Relaxed point defects in Hf2ZrAlN (Cmcm)

Each is one defect in a periodic cell, named by the atoms that it adds and removes. Nearby atoms may have rearranged, and its site needn't be the most stable one. Unless it was free, the lattice is the bulk crystal's, which may come from another functional.

One interstitial He atom (Al4HeHf8N4Zr4), relaxed in r2SCAN with the lattice free:
21
Lattice="-1.6608 -5.7149 0.016 -4.9993 5.7196 -0.0164 11.6503 5.7326 -8.9936" pbc="T T T"
Hf 6.66 4.232 -8.608
Hf 10.01 4.251 -8.617
Zr 6.672 0.471 -6.783
Al 4.971 2.827 -6.787
Al 8.363 2.822 -6.794
Zr 5.006 6.22 -6.769
Hf 5.013 -1.399 -4.917
Hf 3.338 4.19 -4.867
He -0.014 2.355 -4.684
N 3.339 -0.034 -4.505
N 1.683 5.734 -4.548
Hf 1.767 1.4 -4.097
Hf 4.912 1.449 -4.058
Zr 0.004 -0.505 -2.275
Zr -1.646 5.128 -2.261
Al -3.355 2.87 -2.225
Al 0.047 2.875 -2.156
Hf -4.979 1.419 -0.383
Hf -1.654 1.427 -0.415
N -3.318 -0.037 -0.031
N -4.984 5.69 -0.035
